Relaxed point defects in AgAlSe2 (I-42d)

Each is one defect in a periodic cell, named by the atoms that it adds and removes. Nearby atoms may have rearranged, and its site needn't be the most stable one. Unless it was free, the lattice is the bulk crystal's, which may come from another functional.

Ag in place of one Al atom (Ag13Al11Se24, charge -1, atomic moments summing to 0.7 μB), relaxed in r2SCAN:
48
Lattice="-9.0043 3.0014 -5.4641 -3.0014 9.0043 5.4641 3.0014 9.0043 -5.4641" pbc="T T T"
Ag -6.014 12.036 -10.889
Ag -5.99 8.893 -8.299
Ag -6.03 14.968 -8.244
Se -4.485 10.655 -7.075
Se -7.61 13.36 -6.921
Se -7.518 7.29 -6.825
Ag -3.121 9.096 -5.552
Al -5.988 6.027 -5.471
Al -0.054 12.002 -5.485
Ag -9.013 8.979 -5.384
Ag -5.972 12.009 -5.418
Ag -2.966 15 -5.366
Se -7.229 4.497 -4.125
Se -4.736 7.533 -4.101
Se 1.272 7.523 -4.065
Se -1.352 10.498 -4.148
Se -7.206 16.432 -4.118
Se -7.43 10.435 -3.953
Se -4.577 13.576 -3.936
Al -5.957 2.915 -2.818
Ag -3.042 6.03 -2.707
Al -6.08 8.983 -2.724
Al -0.045 9.049 -2.748
Ag -2.96 11.987 -2.658
Al -5.897 15.023 -2.677
Al 0.007 14.999 -2.705
Ag -3.016 17.997 -2.739
Ag -9.042 12.01 -2.631
Se -1.52 1.73 -1.362
Se -4.531 4.261 -1.398
Se -1.492 7.718 -1.359
Se -4.502 10.232 -1.367
Se -7.49 13.779 -1.375
Se -7.493 7.621 -1.347
Se -10.527 10.24 -1.295
Se -1.507 13.758 -1.322
Se -4.496 16.363 -1.269
Ag -5.928 12.068 -0.085
Al -8.962 8.951 -0.009
Al -2.978 9.003 0
Ag -0.015 11.997 -0.015
Al -3.002 15.049 0.04
Se -7.628 10.495 1.247
Se -1.776 4.477 1.368
Se -4.235 7.516 1.394
Se -1.73 10.509 1.398
Se -4.279 13.53 1.389
Al -3.014 12.012 2.745

Ag in place of one Al atom (Ag13Al11Se24, charge +1, atomic moments summing to 0.7 μB), loosely relaxed in r2SCAN:
48
Lattice="-9.0043 3.0014 -5.4641 -3.0014 9.0043 5.4641 3.0014 9.0043 -5.4641" pbc="T T T"
Ag -6.011 12.045 -10.896
Ag -5.996 8.766 -8.513
Ag -6.051 14.785 -8.138
Se -4.369 10.418 -7.177
Se -7.494 7.383 -6.763
Se -7.92 13.566 -6.842
Ag -5.789 12.323 -6.449
Ag -2.978 8.893 -5.616
Al -0.052 11.956 -5.451
Al -6.043 6.116 -5.33
Se -1.409 10.436 -4.203
Se -7.093 16.342 -4.196
Se -7.247 4.482 -4.074
Se 1.268 7.532 -4.074
Se -4.688 7.609 -4.032
Se -6.855 11.051 -3.882
Se -5.162 12.841 -3.865
Al -5.929 2.847 -2.885
Al -0.062 9.063 -2.771
Ag -2.946 11.942 -2.681
Al -6.084 14.816 -2.651
Al 0.003 14.966 -2.694
Ag -3.04 17.989 -2.712
Al -5.855 9.186 -2.634
Ag -3.105 6.017 -2.506
Ag -8.966 11.858 -2.539
Se -7.515 7.792 -1.594
Se -4.493 16.144 -1.462
Se -1.589 13.752 -1.376
Se -1.53 1.713 -1.343
Se -4.604 4.158 -1.34
Se -1.523 7.815 -1.325
Se -10.537 10.211 -1.272
Se -7.63 13.772 -1.224
Se -4.408 10.342 -1.149
Ag -5.516 6.462 -0.585
Ag -0.476 5.732 -0.337
Al -8.902 8.966 -0.034
Ag -5.906 12.21 0.024
Al -3.031 15.024 0.056
Al -2.908 9.055 0.168
Ag -0.24 12.238 0.229
Se -7.554 10.484 1.204
Se -1.77 4.394 1.443
Se -4.232 7.511 1.427
Se -4.271 13.589 1.518
Se -1.658 10.504 1.587
Al -2.999 12.035 2.84

Ag in place of one Al atom (Ag13Al11Se24, charge +3, atomic moments summing to 0.7 μB), relaxed in r2SCAN:
48
Lattice="-9.0043 3.0014 -5.4641 -3.0014 9.0043 5.4641 3.0014 9.0043 -5.4641" pbc="T T T"
Ag -5.979 8.849 -8.405
Ag -6.046 14.953 -8.189
Se -4.286 10.386 -7.117
Se -7.851 13.569 -6.993
Se -7.474 7.345 -6.794
Ag -6.023 12.001 -6.414
Ag -2.948 8.808 -5.577
Al -0.046 11.934 -5.476
Al -6.063 6.065 -5.336
Se -1.441 10.446 -4.212
Se -7.16 16.384 -4.161
Se 1.288 7.52 -4.105
Se -4.719 7.596 -4.053
Se -7.297 4.472 -4.04
Se -6.86 11.13 -3.905
Se -5.139 12.909 -3.907
Al -5.912 2.911 -2.846
Al -0.092 9.023 -2.838
Al -5.871 9.191 -2.675
Ag -2.978 11.977 -2.698
Al -0.011 14.987 -2.691
Ag -3.046 17.997 -2.694
Ag -8.992 11.977 -2.588
Al -6.092 14.834 -2.646
Ag -3.112 6.054 -2.511
Se -7.516 7.818 -1.578
Se -4.471 16.141 -1.471
Se -1.556 13.715 -1.377
Se -1.507 1.69 -1.347
Se -4.591 4.2 -1.314
Se -1.476 7.795 -1.307
Se -10.501 10.246 -1.339
Se -4.417 10.35 -1.188
Se -7.579 13.72 -1.18
Ag -5.535 6.49 -0.563
Ag -0.401 5.713 -0.329
Al -8.939 8.985 -0.033
Ag -11.977 12.003 -0.005
Al -3.01 14.992 0.038
Al -2.914 9.041 0.135
Ag -5.885 12.119 0.104
Ag -0.14 12.127 0.126
Se -7.591 10.479 1.248
Se -1.78 4.411 1.425
Se -4.248 7.532 1.431
Se -1.656 10.533 1.515
Se -4.288 13.607 1.515
Al -3.012 12.038 2.813

One interstitial Se atom (Ag12Al12Se25, charge -2), loosely relaxed in r2SCAN:
49
Lattice="-9.0043 3.0014 -5.4641 -3.0014 9.0043 5.4641 3.0014 9.0043 -5.4641" pbc="T T T"
Ag -6.115 9.17 -8.137
Al -3.195 12.052 -7.994
Ag -6.065 15.09 -7.883
Se -7.575 13.131 -6.862
Se -7.497 7.251 -6.814
Ag -1.852 9.43 -6.703
Se -4.565 10.663 -6.601
Se -2.448 7.162 -5.578
Ag -8.824 15.038 -5.502
Ag 2.957 8.948 -5.42
Al -6.165 5.957 -5.275
Al -6.262 11.794 -5.347
Al -6.13 17.931 -5.165
Ag -3.136 14.519 -5.086
Se 1.176 7.417 -4.266
Se -1.299 10.556 -4.228
Se -7.594 10.344 -3.974
Se -7.502 4.475 -3.93
Se -5.215 13.267 -3.89
Se -5.097 7.486 -3.849
Se -7.395 16.462 -3.804
Ag -2.989 5.968 -2.991
Al -0.013 8.984 -2.932
Ag -3.053 12.103 -2.832
Al 0.074 14.946 -2.705
Se -3.663 15.779 -2.734
Ag -9.114 12.006 -2.563
Al -6.258 8.971 -2.504
Al -5.987 15.151 -2.281
Se -1.526 7.758 -1.571
Se -1.404 13.637 -1.35
Se -1.398 1.849 -1.326
Se -4.537 4.376 -1.345
Se -4.58 10.295 -1.329
Se -10.512 10.192 -1.21
Se -7.679 13.658 -1.163
Se -7.557 7.681 -0.966
Al -3.246 15.14 -0.38
Ag -0.114 5.987 -0.199
Al -2.882 9.079 -0.116
Al -2.999 3.092 -0.001
Ag -6.107 11.95 0.186
Se -3.928 7.454 1.195
Se -1.602 10.507 1.316
Se -4.16 13.406 1.256
Se -1.627 4.466 1.392
Se -7.873 10.502 1.653
Al -2.899 12.009 2.644
Ag -5.46 9.045 2.731

One interstitial Se atom (Ag12Al12Se25), loosely relaxed in r2SCAN:
49
Lattice="-9.0043 3.0014 -5.4641 -3.0014 9.0043 5.4641 3.0014 9.0043 -5.4641" pbc="T T T"
Ag -6.022 9.061 -8.252
Se -7.407 13.238 -6.898
Se -7.471 7.331 -6.802
Se -4.468 10.742 -6.848
Al -5.975 11.976 -5.482
Al -5.988 6.038 -5.441
Ag -9.03 8.995 -5.409
Ag -3.087 9.118 -5.326
Ag -8.549 14.466 -4.955
Se -7.25 4.508 -4.104
Se 1.261 7.549 -4.113
Se -7.243 10.491 -4.104
Se -1.204 10.51 -4.091
Se -4.777 13.577 -4.143
Se -4.723 7.5 -4.026
Se -7.155 16.61 -3.996
Ag -3.391 11.48 -3.092
Ag -8.971 6.038 -2.79
Ag -8.879 12.149 -2.84
Al -5.96 3.042 -2.714
Ag -2.968 5.996 -2.687
Al -6.034 8.975 -2.684
Al 0 8.996 -2.716
Al -5.923 15.083 -2.636
Ag -2.984 17.989 -2.644
Al 0.004 14.979 -2.539
Se -2.295 13.765 -2.156
Se -10.359 10.403 -1.427
Se -1.481 1.784 -1.316
Se -4.506 4.323 -1.305
Se -7.53 7.713 -1.33
Se -1.497 7.76 -1.325
Se -7.46 13.791 -1.339
Se -4.621 10.23 -1.225
Se -4.551 16.4 -1.205
Se -0.606 13.775 -0.447
Al -2.932 14.982 -0.081
Al -2.98 3.058 0.035
Al -8.951 9.105 0.004
Ag -11.965 11.969 -0.01
Ag -5.939 6.115 0.073
Al -3.004 9 0.055
Ag -5.993 12.122 0.108
Se -1.748 4.537 1.445
Se -7.659 10.541 1.425
Se -1.794 10.521 1.426
Se -4.216 13.567 1.386
Se -4.214 7.532 1.475
Al -2.999 12.066 2.787

One interstitial Se atom (Ag12Al12Se25, charge +2), loosely relaxed in r2SCAN:
49
Lattice="-9.0043 3.0014 -5.4641 -3.0014 9.0043 5.4641 3.0014 9.0043 -5.4641" pbc="T T T"
Ag -6.192 9.153 -8.118
Ag -5.913 15.063 -8.036
Se -7.269 12.992 -7.049
Se -7.546 7.264 -6.888
Se -4.437 10.653 -6.82
Ag -7.663 14.982 -5.674
Al -6.065 6.021 -5.474
Al -5.932 11.853 -5.41
Al -0.072 12.01 -5.431
Ag -3.131 14.866 -5.382
Ag -3.004 9.073 -5.271
Se -7.313 4.535 -4.077
Se -4.75 7.469 -4.091
Se 1.199 7.592 -4.148
Se -7.345 10.415 -4.144
Se -1.378 10.642 -3.951
Se -4.764 13.403 -3.955
Se -7.266 16.725 -3.976
Al -6.055 8.951 -2.782
Al -0.138 9.002 -2.771
Ag -3.055 18.014 -2.753
Al -6.019 3.038 -2.716
Ag -3.031 5.949 -2.725
Ag -8.947 11.933 -2.721
Al -6.032 15.049 -2.699
Ag -3.048 12.033 -2.224
Se -1.718 14.121 -1.606
Se -1.607 1.73 -1.354
Se -1.543 7.701 -1.367
Se -10.551 10.335 -1.365
Se -7.612 13.783 -1.448
Se -4.544 4.307 -1.324
Se -7.481 7.759 -1.256
Se -4.65 10.266 -1.33
Se -4.633 16.416 -1.343
Al -3.131 8.907 -0.084
Se -1.232 12.114 -0.074
Ag -0.016 0.097 -0.005
Ag -0.068 5.902 -0.041
Al -8.981 9.131 0.002
Ag -6.123 12.149 -0.043
Al -3.161 15.159 0.031
Se -4.374 7.462 1.306
Se -4.328 13.511 1.309
Se -1.704 4.434 1.418
Se -7.713 10.6 1.364
Se -1.924 10.28 1.507
Al -2.901 6.098 2.572
Al -3.121 12.025 2.756

One interstitial Se atom (Ag12Al12Se25, charge -1, atomic moments summing to 0.7 μB), relaxed in r2SCAN:
49
Lattice="-9.0043 3.0014 -5.4641 -3.0014 9.0043 5.4641 3.0014 9.0043 -5.4641" pbc="T T T"
Ag -6.037 11.932 -10.846
Ag -6.084 9.167 -8.138
Al -3.17 12.078 -8.012
Ag -6.052 15.088 -7.912
Se -7.573 13.153 -6.853
Se -7.486 7.258 -6.835
Ag -1.849 9.459 -6.685
Se -4.53 10.678 -6.629
Se -2.47 7.138 -5.636
Ag -8.894 14.99 -5.463
Al -6.201 11.835 -5.377
Al -6.155 5.929 -5.336
Al -6.106 17.921 -5.206
Ag -3.033 14.697 -4.957
Se 1.168 7.417 -4.226
Se -1.301 10.537 -4.224
Se -7.509 10.366 -4.004
Se -7.481 4.491 -3.948
Se -5.038 7.483 -3.948
Se -5.098 13.343 -3.948
Se -7.397 16.454 -3.85
Ag -3.046 5.967 -3.012
Al -0.029 8.98 -2.888
Ag -3.041 12.068 -2.849
Al 0.044 14.931 -2.662
Ag -9.133 11.933 -2.624
Al -6.203 8.958 -2.549
Se -3.749 15.939 -2.546
Al -6.069 15.066 -2.35
Se -1.54 7.712 -1.548
Se -4.557 10.275 -1.358
Se -1.389 1.845 -1.266
Se -4.545 4.393 -1.315
Se -1.46 13.62 -1.333
Se -10.529 10.183 -1.206
Se -7.682 13.588 -1.209
Se -7.521 7.676 -1.012
Al -3.214 15.064 -0.26
Ag -0.093 5.977 -0.147
Al -2.921 9.027 -0.121
Al -3.004 3.101 0.018
Ag -6.077 11.897 0.156
Se -4.022 7.444 1.256
Se -1.663 10.46 1.331
Se -4.212 13.391 1.304
Se -1.651 4.485 1.42
Se -7.876 10.515 1.614
Ag -5.502 9.232 2.606
Al -2.917 11.989 2.681

One interstitial Se atom (Ag12Al12Se25, charge +1, atomic moments summing to 0.7 μB), loosely relaxed in r2SCAN:
49
Lattice="-9.0043 3.0014 -5.4641 -3.0014 9.0043 5.4641 3.0014 9.0043 -5.4641" pbc="T T T"
Ag -6.006 9.081 -8.229
Se -7.414 13.246 -6.872
Se -7.458 7.33 -6.817
Se -4.462 10.731 -6.83
Al -5.983 11.959 -5.475
Al -5.99 6.032 -5.439
Ag -9.009 8.993 -5.428
Ag -3.055 9.117 -5.295
Ag -8.625 14.515 -4.974
Se -7.25 4.512 -4.091
Se 1.268 7.552 -4.117
Se -7.253 10.482 -4.095
Se -1.185 10.518 -4.075
Se -4.777 13.565 -4.131
Se -4.716 7.502 -4.039
Se -7.175 16.588 -4.007
Ag -3.342 11.522 -3.115
Ag -8.887 12.141 -2.861
Ag -8.96 6.03 -2.763
Al -5.965 3.037 -2.712
Ag -2.991 5.993 -2.685
Al -6.027 8.969 -2.688
Al 0.01 8.985 -2.69
Al 0.065 15.009 -2.618
Al -5.948 15.06 -2.625
Ag -2.986 18.02 -2.641
Se -2.296 13.797 -2.147
Se -10.367 10.404 -1.415
Se -1.474 1.77 -1.312
Se -4.513 4.32 -1.299
Se -7.517 7.708 -1.321
Se -1.496 7.739 -1.33
Se -4.595 10.244 -1.257
Se -7.472 13.769 -1.333
Se -4.55 16.402 -1.23
Se -0.619 13.81 -0.473
Al -2.972 3.064 0.018
Al -3.006 8.991 0.024
Al -8.944 9.089 0.003
Ag -11.951 11.993 0.003
Al -2.998 15 -0.019
Ag -5.95 6.097 0.089
Ag -6.005 12.087 0.091
Se -1.717 4.524 1.43
Se -7.671 10.531 1.424
Se -1.796 10.514 1.423
Se -4.243 13.541 1.395
Se -4.224 7.542 1.47
Al -2.999 12.069 2.8
